Relaxed structures from a DFT study of randomly placed N atoms on C sites in TaC (Fm-3m); 12.0 per 100 lattice sites, or 24% of the C sites

They can include metastable forms, forms that only their symmetry keeps from distorting, and reference structures, such as a clean host or a free molecule. Many lattices were held, and may come from another functional. Learned potentials proposed many of the starting structures, and made any amorphous part.

A periodic cell (79 C, 25 N and 104 Ta atoms), relaxed in PBEsol with the lattice free:
208
Lattice="6.6434 -8.8545 6.6537 -11.0707 -6.646 -0.0086 4.4194 -6.6455 -11.0862" pbc="T T T"
Ta -6.642 -13.277 -11.078
C -4.441 -15.498 -8.882
N -2.195 -13.297 -8.86
C -4.438 -11.084 -8.879
N -0.037 -11.096 -8.891
Ta -2.297 -11.049 -8.88
Ta 2.22 -11.049 -8.874
C -2.228 -8.868 -8.888
C 2.212 -8.852 -8.9
Ta 4.44 -8.844 -8.892
C 4.417 -6.621 -8.872
Ta -4.454 -13.299 -8.827
Ta 0.051 -13.296 -8.776
Ta -0.003 -8.812 -8.804
Ta 2.206 -6.688 -8.826
C -0.006 -17.713 -6.668
Ta -4.464 -15.497 -6.653
N -2.205 -15.482 -6.688
C 2.205 -15.5 -6.669
C -4.429 -13.295 -6.654
C -0.017 -13.301 -6.652
Ta 2.193 -13.287 -6.652
C -6.658 -11.067 -6.677
Ta -4.433 -11.085 -6.654
C -2.214 -11.062 -6.665
Ta 4.406 -11.07 -6.657
C -4.445 -8.858 -6.652
Ta -2.238 -8.864 -6.691
C -0.012 -8.867 -6.663
Ta 2.214 -8.837 -6.693
Ta 4.42 -6.633 -6.698
Ta -2.227 -17.736 -6.633
Ta 0.044 -15.503 -6.63
C 4.42 -13.286 -6.65
Ta 6.646 -13.296 -6.633
Ta -2.217 -13.229 -6.616
Ta 0.002 -11.095 -6.622
C 2.204 -11.061 -6.645
C 6.63 -11.072 -6.645
C 4.419 -8.849 -6.644
Ta 0.004 -6.63 -6.645
C 2.215 -6.645 -6.639
Ta 2.198 -4.48 -6.601
Ta -0.007 -17.755 -4.504
C -2.2 -17.69 -4.467
Ta 6.598 -15.469 -4.457
Ta -4.398 -13.271 -4.456
Ta -0.014 -13.239 -4.518
Ta 8.858 -13.203 -4.451
Ta 6.672 -11.097 -4.458
Ta -6.658 -11.045 -4.509
Ta 0.012 -8.85 -4.522
Ta 0.044 -4.493 -4.501
C -0.007 -19.934 -4.425
Ta 2.21 -19.873 -4.446
C 2.189 -17.695 -4.431
Ta 4.377 -17.747 -4.445
N 6.631 -17.717 -4.411
C -4.443 -15.509 -4.433
Ta -2.293 -15.527 -4.438
N -0.024 -15.494 -4.415
Ta 2.248 -15.499 -4.438
C 4.433 -15.504 -4.437
N 8.862 -15.475 -4.425
C -2.21 -13.319 -4.437
C 2.199 -13.301 -4.422
Ta 4.418 -13.26 -4.426
C 6.643 -13.299 -4.412
C -4.443 -11.068 -4.436
Ta -2.223 -11.12 -4.445
Ta 2.189 -11.121 -4.414
C 4.429 -11.066 -4.432
C -0.015 -11.049 -4.434
C -6.654 -8.868 -4.415
Ta -4.49 -8.863 -4.432
N 2.217 -8.852 -4.422
Ta 4.487 -8.906 -4.416
N -2.205 -8.848 -4.421
C -4.412 -6.654 -4.434
C -0.009 -6.664 -4.432
Ta -2.183 -6.625 -4.425
Ta 2.149 -6.603 -4.438
N 4.408 -6.646 -4.433
C 2.218 -4.421 -4.432
Ta -2.23 -17.688 -2.318
N -0.002 -13.296 -2.255
N 0.005 -8.878 -2.253
Ta 0.056 -19.935 -2.213
N -0.034 -17.687 -2.235
Ta 2.214 -17.719 -2.224
Ta -4.469 -15.468 -2.216
N -2.223 -15.504 -2.215
Ta 0.022 -15.502 -2.153
C 2.198 -15.502 -2.214
Ta 4.413 -15.508 -2.203
C 6.635 -15.513 -2.225
C -4.451 -13.285 -2.242
Ta -2.26 -13.259 -2.24
Ta 2.259 -13.286 -2.196
C 4.431 -13.273 -2.216
Ta 6.599 -13.349 -2.195
N 8.853 -13.251 -2.204
N -6.649 -11.109 -2.243
Ta -4.385 -11.081 -2.221
C -2.21 -11.076 -2.229
Ta -0.008 -11.07 -2.222
C 2.2 -11.069 -2.23
N 6.641 -11.089 -2.201
Ta 4.382 -11.042 -2.238
C -8.866 -8.872 -2.236
C -4.437 -8.861 -2.223
Ta 2.271 -8.853 -2.158
C 4.432 -8.869 -2.208
Ta -6.645 -8.824 -2.175
Ta -0.003 -6.68 -2.22
Ta 4.414 -6.711 -2.176
C -6.639 -6.646 -2.225
Ta -4.413 -6.636 -2.241
C -2.208 -6.648 -2.229
C 2.211 -6.644 -2.237
Ta -2.261 -4.43 -2.175
N -0.011 -4.447 -2.246
Ta 2.207 -4.432 -2.244
Ta -0.013 -2.163 -2.178
Ta -2.26 -8.869 -2.147
N -2.215 -17.729 -0.064
Ta 2.185 -11.078 -0.069
Ta -4.424 -4.418 -0.075
Ta 0.015 -17.718 0.019
C -4.425 -15.503 -0.015
C -0.017 -15.505 -0.012
Ta 2.208 -15.487 0.004
C 4.427 -15.511 0.014
Ta -4.426 -13.293 -0.026
C -2.202 -13.296 -0.018
Ta 0.023 -13.285 0.009
C 2.223 -13.276 0.023
Ta 4.415 -13.339 -0.036
C 6.629 -13.259 -0.01
C -4.429 -11.076 -0.002
Ta -2.2 -11.081 -0.015
C 0.011 -11.076 0.001
N 4.45 -11.097 0.048
Ta -6.649 -11.044 0.032
Ta 6.672 -11.046 -0.003
Ta -8.846 -8.917 -0.022
Ta -4.443 -8.905 -0.048
C -2.228 -8.851 0.009
Ta -0.001 -8.866 0.025
C 2.214 -8.864 0.012
C -6.643 -8.847 -0.012
Ta 4.437 -8.842 0.003
Ta -6.671 -6.657 -0.029
N -8.864 -6.638 -0.014
N -4.461 -6.631 0.048
Ta -2.191 -6.629 -0.026
C -0.013 -6.642 -0.008
Ta 2.194 -6.636 -0.025
C 4.419 -6.63 0
C -6.635 -4.457 0.007
C -2.222 -4.436 0.007
Ta -0.016 -4.429 0.03
C 2.201 -4.439 -0.015
Ta -2.184 -2.264 -0.038
C 0.009 -2.205 -0.009
Ta -2.233 -15.475 0.06
Ta -6.711 -8.885 2.124
Ta -2.171 -17.727 2.228
Ta -4.453 -15.478 2.191
C -2.228 -15.511 2.205
Ta 0.004 -15.511 2.184
C -4.417 -13.278 2.213
Ta -2.193 -13.288 2.207
C 0.011 -13.289 2.219
Ta 2.182 -13.331 2.231
N 4.45 -13.255 2.219
C -6.633 -11.073 2.229
Ta -4.414 -11.088 2.223
C -2.208 -11.073 2.213
Ta -0.036 -11.068 2.224
N 2.242 -11.086 2.208
N 6.638 -11.108 2.218
Ta -2.192 -8.851 2.187
C 0.01 -8.861 2.213
C 4.425 -8.853 2.212
N -4.457 -8.828 2.232
Ta 2.229 -8.83 2.207
Ta -0.031 -6.652 2.217
Ta 4.426 -6.658 2.212
C -2.225 -6.63 2.206
C 2.198 -6.64 2.215
C -0.004 -4.427 2.22
Ta 2.218 -4.419 2.225
Ta 4.445 -11.01 2.308
C -4.427 -15.497 4.432
Ta -2.216 -15.515 4.361
Ta -4.433 -13.297 4.45
C -2.206 -13.297 4.429
Ta 0.024 -13.29 4.449
C 2.218 -13.282 4.413
Ta -2.205 -11.068 4.442
C 0.017 -11.074 4.431
Ta 2.233 -11.073 4.449
Ta -0.013 -8.859 4.425
C 2.213 -8.863 4.425
Ta 4.428 -8.876 4.397
C 4.43 -6.648 4.438
C 4.433 -11.082 4.452

A periodic cell (79 C, 25 N and 104 Ta atoms), relaxed in PBEsol with the lattice free:
208
Lattice="-11.0795 0.0024 -6.6446 -4.4292 8.8709 8.8518 4.4265 8.8713 -8.8536" pbc="T T T"
Ta -4.504 8.782 -13.274
C -6.64 8.885 -13.299
C -6.645 6.648 -11.06
Ta -4.42 6.604 -11.072
C -8.868 8.879 -11.059
Ta -6.707 8.882 -11.097
N -4.422 8.908 -11.1
C -0.003 8.874 -11.079
C -6.655 11.091 -11.075
Ta -2.165 8.832 -10.993
Ta -4.461 11.182 -11.01
Ta -8.897 4.454 -8.88
C -4.438 6.65 -8.855
C -8.862 6.655 -8.858
Ta -6.667 6.701 -8.873
Ta -2.202 6.67 -8.893
C -6.645 8.87 -8.868
Ta -0.005 8.888 -8.894
C -8.863 11.092 -8.858
Ta -6.646 11.072 -8.864
C -4.433 11.092 -8.864
C -6.657 13.315 -8.87
N -6.626 4.42 -8.848
Ta -4.412 8.849 -8.822
Ta -8.86 8.865 -8.828
C -2.209 8.856 -8.843
C 2.211 8.864 -8.848
Ta -2.229 11.023 -8.837
Ta -8.865 13.315 -8.834
Ta -8.843 2.271 -6.68
C -8.859 4.431 -6.651
C -6.649 6.643 -6.66
Ta -2.287 8.9 -6.705
Ta -4.441 11.07 -6.675
N -2.187 11.097 -6.651
C -8.861 13.313 -6.653
N -11.065 15.528 -6.65
Ta -8.808 15.5 -6.666
C -11.067 2.219 -6.643
C -6.652 2.204 -6.638
Ta -6.628 4.413 -6.58
C -4.436 4.439 -6.641
Ta -2.272 4.415 -6.638
Ta -8.871 6.638 -6.629
Ta 0.049 6.643 -6.618
Ta -4.451 6.658 -6.625
N -2.196 6.692 -6.627
C 2.224 6.66 -6.649
C -8.861 8.868 -6.645
Ta -6.641 8.879 -6.635
C -4.451 8.864 -6.648
N -0.018 8.874 -6.615
Ta 2.278 8.878 -6.638
Ta -8.876 11.09 -6.625
C -6.646 11.1 -6.646
Ta 0.055 11.112 -6.615
C 2.221 11.075 -6.64
Ta -6.625 13.321 -6.645
C -4.419 13.304 -6.637
Ta -2.256 13.332 -6.591
C -6.64 15.536 -6.627
Ta -6.607 2.254 -4.469
Ta -11.024 6.608 -4.49
Ta -6.663 6.644 -4.469
Ta -8.828 8.853 -4.486
Ta -2.189 11.132 -4.46
N -8.853 2.18 -4.415
C -4.437 2.22 -4.419
Ta -11.124 2.254 -4.429
C -11.099 4.445 -4.428
C -6.665 4.433 -4.428
Ta -4.429 4.423 -4.419
C -2.206 4.444 -4.427
Ta -8.898 4.479 -4.427
Ta 0.016 4.486 -4.41
Ta -2.222 6.6 -4.428
C -8.86 6.661 -4.411
C -4.436 6.658 -4.42
C -0.022 6.678 -4.423
Ta 2.194 6.663 -4.444
N -11.078 8.844 -4.418
C -6.656 8.864 -4.42
Ta -4.475 8.89 -4.448
N -2.203 8.873 -4.43
Ta 0.057 8.86 -4.406
Ta -11.088 11.103 -4.433
C -8.875 11.089 -4.428
Ta -6.654 11.089 -4.424
C -4.416 11.089 -4.442
C -0.003 11.064 -4.432
Ta 2.19 11.063 -4.433
C -11.08 13.305 -4.445
Ta -8.867 13.339 -4.443
C -6.637 13.318 -4.434
Ta -4.414 13.253 -4.408
C -2.225 13.306 -4.426
Ta -0.047 13.267 -4.394
Ta -11.081 15.524 -4.378
C -8.885 15.516 -4.447
Ta -6.704 15.516 -4.426
N -4.434 15.529 -4.433
Ta -6.67 4.411 -2.285
Ta -8.862 11.134 -2.272
N -2.214 11.059 -2.252
Ta -11.099 13.278 -2.258
N -6.66 2.199 -2.206
Ta -4.4 2.224 -2.209
C -2.214 2.222 -2.213
Ta 0.007 2.217 -2.22
Ta -11.014 4.399 -2.219
C -8.846 4.441 -2.219
C -4.456 4.444 -2.211
Ta -2.226 4.42 -2.211
C -0.009 4.431 -2.216
N -13.278 4.468 -2.247
Ta -8.9 6.578 -2.208
N -6.67 6.635 -2.201
Ta 0.046 6.619 -2.226
N -11.097 6.669 -2.236
Ta -4.415 6.665 -2.213
N -2.207 6.671 -2.218
Ta -11.116 8.938 -2.163
N -8.861 8.852 -2.219
Ta -6.582 8.91 -2.213
C -4.447 8.869 -2.233
Ta -2.314 8.854 -2.152
N -0.049 8.889 -2.209
Ta -13.284 11.068 -2.216
C -11.066 11.095 -2.201
C -6.662 11.093 -2.214
Ta -4.473 11.069 -2.218
Ta 0.041 11.148 -2.249
C -8.874 13.297 -2.21
Ta -6.653 13.32 -2.216
C -4.419 13.297 -2.219
C 0.008 13.322 -2.207
Ta -2.19 13.354 -2.239
C -6.644 15.532 -2.226
Ta -4.439 15.526 -2.175
C -2.223 15.524 -2.215
Ta -0.005 15.521 -2.248
Ta -0.032 0.048 0.004
C -4.449 2.226 0.016
Ta -2.228 2.217 0.007
N -6.642 4.428 -0.002
Ta -4.398 4.429 -0.038
Ta -0.021 4.437 0
Ta -8.896 4.454 -0.013
C -2.222 4.454 -0.008
C -4.442 6.635 0.002
C -13.289 6.654 -0.003
Ta -11.064 6.679 0.034
C -8.848 6.652 -0.022
Ta -6.635 6.705 0.039
Ta -2.235 6.69 -0.009
C -0.016 6.665 -0.017
Ta -8.873 8.83 0.044
Ta -13.285 8.864 -0.031
C -11.075 8.869 -0.014
C -6.662 8.879 -0.013
Ta -4.435 8.852 -0.018
C -2.218 8.882 -0.001
Ta -0.004 8.886 -0.004
Ta -11.124 11.033 0.022
C -13.298 11.097 -0.002
N -8.877 11.096 -0.017
Ta -6.612 11.079 -0.006
C -4.433 11.094 0.002
Ta -2.226 11.081 0.025
C -0.011 11.079 -0.019
C -6.641 13.31 0.006
Ta -4.457 13.319 -0.05
C -2.23 13.299 -0.007
Ta -0.014 13.25 -0.004
Ta -8.795 13.362 0.01
C -4.429 15.536 0.023
Ta -2.257 15.511 0.007
Ta -11.034 8.87 2.149
N -4.427 4.445 2.212
Ta -2.196 4.375 2.159
C -6.653 6.643 2.217
N -2.197 6.632 2.219
Ta -8.872 6.66 2.163
Ta -4.459 6.716 2.2
N -13.29 8.884 2.248
C -8.86 8.878 2.224
Ta -6.658 8.865 2.204
C -4.438 8.875 2.212
Ta -2.243 8.904 2.181
Ta -4.424 11.027 2.214
Ta -8.884 11.095 2.242
C -6.651 11.098 2.202
C -2.217 11.097 2.209
N -4.446 13.308 2.2
Ta -2.19 13.315 2.227
Ta -6.564 6.625 4.416
C -4.408 6.628 4.406
N -11.112 8.891 4.441
Ta -8.838 8.915 4.421
C -6.654 8.87 4.425
Ta -4.425 8.865 4.448
C -2.215 8.867 4.407
Ta -6.666 11.127 4.414
C -4.436 11.109 4.418
C -2.217 13.299 4.424
Ta -2.272 6.71 4.483
Ta -6.657 8.856 6.639
C -4.428 8.869 6.66

A periodic cell (79 C, 25 N and 104 Ta atoms), relaxed in PBEsol with the lattice free:
208
Lattice="-0.0031 -8.8565 8.8547 -4.4308 8.86 8.8598 -13.3054 -2.2208 -2.2157" pbc="T T T"
C -13.306 -2.209 0.002
Ta -11.092 -2.212 -0.004
C -8.864 -2.23 0
Ta -8.868 -0.05 0
Ta -13.306 0.024 0.041
Ta -6.719 0.037 2.148
C -13.295 -4.447 2.217
Ta -11.064 -4.398 2.208
C -8.862 -4.429 2.215
Ta -4.394 -2.268 2.221
Ta -13.307 -2.229 2.232
C -11.092 -2.222 2.215
Ta -8.897 -2.222 2.197
N -6.641 -2.224 2.22
C -2.214 -2.207 2.219
C -13.308 0.005 2.216
Ta -11.057 -0.021 2.214
C -8.869 0.004 2.217
N -4.459 -0.009 2.211
Ta -2.182 0.016 2.178
C -6.66 2.207 2.21
C -2.216 2.206 2.206
Ta -8.885 2.227 2.28
C -13.306 -6.652 4.435
C -8.869 -6.628 4.407
Ta -8.908 -4.451 4.423
Ta -13.297 -4.447 4.441
C -11.091 -4.433 4.419
N -6.637 -4.402 4.417
Ta -4.365 -4.446 4.437
C -2.21 -4.428 4.429
Ta -0.062 -4.434 4.431
C -13.3 -2.217 4.437
Ta -11.066 -2.206 4.437
C -8.859 -2.233 4.414
C -4.454 -2.218 4.413
Ta -2.229 -2.209 4.447
Ta -13.326 0.021 4.435
C -11.091 0.005 4.435
Ta -8.888 -0.018 4.443
N -6.635 0.009 4.41
C -2.219 -0.006 4.416
Ta -15.553 2.216 4.419
C -13.315 2.218 4.431
Ta -11.079 2.217 4.426
C -8.853 2.22 4.432
Ta -6.632 2.18 4.385
C -4.442 2.211 4.418
Ta -2.245 2.174 4.419
Ta -13.304 4.38 4.417
C -11.098 4.432 4.44
N -6.655 4.395 4.43
Ta -4.438 4.42 4.431
Ta -11.094 -6.654 4.474
Ta -6.663 -2.157 4.478
Ta -4.396 0.007 4.488
N -13.326 -8.86 6.634
Ta -11.035 -8.859 6.625
C -8.875 -8.858 6.645
C -11.086 -6.653 6.644
C -2.213 -6.662 6.64
Ta -8.876 -6.639 6.591
C -6.661 -6.642 6.633
Ta -4.443 -6.601 6.625
Ta -2.216 -4.454 6.627
Ta -11.111 -4.441 6.612
C -8.882 -4.427 6.647
C -4.433 -4.415 6.65
Ta -13.304 -2.232 6.613
Ta -8.864 -2.209 6.626
Ta -4.444 -2.216 6.591
C -13.312 -0.002 6.641
C -4.443 0.001 6.645
N -15.533 2.189 6.626
Ta -8.912 2.231 6.58
Ta -4.39 2.207 6.591
C -2.221 2.228 6.647
C -13.296 4.43 6.637
Ta -11.08 4.449 6.597
C -8.86 4.415 6.646
C -4.446 4.41 6.64
Ta -15.505 4.466 6.636
Ta -6.718 -8.858 6.688
Ta -13.272 -6.609 6.655
C -13.296 -4.429 6.652
Ta -6.655 -4.419 6.675
C -15.52 -2.231 6.656
C -11.09 -2.224 6.663
C -6.649 -2.218 6.652
C -2.218 -2.225 6.659
Ta -15.489 -0.093 6.655
Ta -11.095 -0.006 6.655
C -8.865 0.016 6.656
Ta -6.648 -0.038 6.687
Ta -2.228 0.003 6.65
Ta -13.246 2.22 6.676
C -11.078 2.223 6.659
N -6.654 2.215 6.652
Ta -6.643 4.469 6.687
Ta -13.299 6.639 6.685
Ta -8.87 6.593 6.666
C -11.095 -8.854 8.847
Ta -4.436 -8.862 8.841
C -13.329 -6.662 8.848
Ta -11.164 -6.674 8.822
Ta -2.297 -6.658 8.849
N -15.51 -4.436 8.847
C -6.662 -4.427 8.845
Ta -6.703 -2.198 8.846
Ta -2.15 -2.138 8.824
Ta -8.869 -0.047 8.841
Ta -4.443 0.011 8.826
Ta -13.31 0.051 8.814
Ta -15.487 2.187 8.826
N -4.44 2.227 8.847
Ta -8.8 4.479 8.849
Ta -4.495 4.486 8.84
Ta -6.665 6.637 8.849
C -4.431 6.638 8.848
Ta -11.081 6.683 8.814
C -6.656 -8.852 8.85
C -2.218 -8.854 8.855
Ta -6.585 -6.658 8.86
C -4.438 -6.664 8.851
N -8.889 -6.633 8.858
Ta -13.3 -4.504 8.852
Ta -4.491 -4.479 8.862
N -11.086 -4.414 8.868
Ta -8.824 -4.383 8.861
N -2.224 -4.402 8.886
Ta -15.596 -2.175 8.866
N -13.308 -2.233 8.875
Ta -11.042 -2.151 8.883
C -8.874 -2.215 8.858
N -4.41 -2.219 8.864
C -15.514 -0.003 8.858
C -11.089 -0.002 8.87
C -6.652 0.009 8.853
Ta -11.132 2.148 8.885
C -13.296 2.226 8.876
N -8.861 2.219 8.856
Ta -6.651 2.202 8.918
Ta -17.732 4.415 8.857
C -15.526 4.412 8.853
Ta -13.348 4.43 8.865
N -11.06 4.426 8.87
C -6.644 4.417 8.869
C -8.877 6.656 8.874
Ta -4.43 8.796 8.866
Ta -13.26 -6.619 11.044
C -11.09 -6.641 11.049
Ta -6.64 -4.442 11.017
Ta -6.58 -0.006 11.018
C -4.436 -0.016 11.05
N -15.516 2.198 11.049
N -15.525 -6.637 11.076
Ta -4.441 -6.594 11.08
Ta -2.199 -4.485 11.101
Ta -15.523 -4.371 11.105
C -13.315 -4.434 11.061
Ta -11.1 -4.407 11.127
C -8.871 -4.435 11.071
C -4.413 -4.421 11.072
Ta -13.295 -2.279 11.066
Ta -8.872 -2.255 11.082
C -15.496 -2.216 11.067
C -11.094 -2.187 11.081
C -6.653 -2.221 11.068
Ta -4.473 -2.24 11.128
Ta -15.546 -0.062 11.063
N -13.29 -0.016 11.075
Ta -11.057 0.031 11.066
N -8.84 0.013 11.072
Ta -13.24 2.247 11.075
C -11.069 2.208 11.073
C -6.656 2.202 11.072
Ta -4.421 2.21 11.128
Ta -8.886 2.274 11.119
Ta -11.102 4.361 11.072
C -8.885 4.433 11.071
Ta -6.647 4.424 11.071
C -4.411 4.417 11.063
Ta -17.714 0.009 13.227
Ta -8.931 0.001 13.249
C -15.515 -4.428 13.285
Ta -8.913 -4.402 13.284
Ta -15.581 -2.221 13.277
N -13.3 -2.188 13.27
Ta -11.019 -2.235 13.291
C -8.856 -2.196 13.299
Ta -6.678 -2.235 13.282
C -4.444 -2.222 13.287
C -15.515 -0.008 13.273
N -11.129 0 13.31
N -6.683 -0.029 13.287
Ta -4.382 -0.001 13.27
Ta -13.349 0.074 13.312
Ta -11.071 2.212 13.269
C -8.869 2.206 13.292
Ta -6.658 2.23 13.27
C -4.436 2.214 13.286
C -15.523 -2.206 15.488
C -11.09 -2.198 15.49
C -6.657 -2.2 15.486
Ta -4.434 -2.232 15.474
N -8.87 0 15.469
C -4.443 0.003 15.499
Ta -6.596 0.005 15.556
